Relaxed crystal structures

Ba2Y2O5 (C2/m), relaxed in r2SCANh:
{"group": "C2/m", "cell": {"a": 12.321, "b": 4.295, "c": 7.07, "beta": 123.73}, "sites": [["Ba", "4i", 0.3703, 0, 0.0216], ["Y", "4i", 0.1124, 0, 0.413], ["O", "2a", 0, 0, 0], ["O", "4i", 0.1134, 0, 0.7265], ["O", "4i", 0.3443, 0, 0.6187]]}
